Relaxed surfaces of Sc3AsSe2 (Immm)

Miller indices refer to the conventional cell with roughly a = 3.9 Å, b = 5.5 Å, c = 11.7 Å. A slab's termination, or an adsorbate's site, needn't be the most stable one. Unless it was free, the lattice is the bulk crystal's, which may come from another functional.

A (103) slab (5 As, 15 Sc and 10 Se atoms), relaxed in r2SCAN:
30
Lattice="5.448 0 0 -2.724 8.2212 0 0 0 26.0207" pbc="T T F"
As 0 2.792 7.335
Se 2.724 0.004 7.352
Se 2.724 5.54 7.414
Sc 0 0.135 7.714
Sc 2.724 2.769 7.708
Sc 0 5.43 7.717
Sc 0 2.714 10.116
Sc 2.724 0.061 10.166
As 0 0.047 10.291
Se 2.724 2.813 10.342
Se 0 5.504 10.319
Sc 2.724 5.599 10.267
Sc 2.724 8.207 12.92
Se 2.724 0.074 13.025
Se 0 2.781 12.996
Sc 0 5.538 13.01
As 2.724 5.538 13.01
Sc 2.724 2.869 13.1
Se 0 0.042 15.678
As 2.724 2.807 15.73
Se 0 5.572 15.702
Sc 2.724 5.477 15.754
Sc 2.724 0.141 15.904
Sc 0 2.794 15.854
Sc 0 0.086 18.312
Sc 2.724 2.72 18.307
Sc 0 5.646 18.304
Se 2.724 5.535 18.607
As 2.724 0.063 18.685
Se 0 2.851 18.669

A (105) slab (6 As, 18 Sc and 12 Se atoms), relaxed in r2SCAN:
36
Lattice="5.448 0 0 -2.724 11.285 0 0 0 26.2608" pbc="T T F"
Se 0 6.823 7.312
Sc 2.724 7.031 7.688
As 2.724 9.544 8.009
Sc 0 9.353 8.356
Se 2.724 0.786 8.72
Sc 0 0.647 9.047
Se 0 3.365 9.343
Sc 2.724 3.33 9.703
Sc 0 6.058 9.971
As 2.724 5.998 10.066
Sc 2.724 8.634 10.666
Se 0 8.674 10.907
Se 0 0.009 11.55
Sc 2.724 0.116 11.502
Sc 0 2.744 12.102
As 2.724 2.711 12.186
Sc 2.724 5.363 12.637
Se 0 5.395 12.783
Se 2.724 8.001 13.478
Sc 0 8.033 13.624
As 0 10.685 14.075
Sc 2.724 10.652 14.158
Se 0 2.102 14.711
Sc 2.724 1.995 14.758
Se 2.724 4.722 15.354
Sc 0 4.762 15.595
As 0 7.398 16.194
Sc 2.724 7.338 16.29
Sc 0 10.066 16.558
Se 2.724 10.031 16.918
Sc 0 1.464 17.214
Se 2.724 1.325 17.541
Sc 2.724 4.043 17.904
As 0 3.852 18.252
Sc 0 6.365 18.573
Se 2.724 6.573 18.949
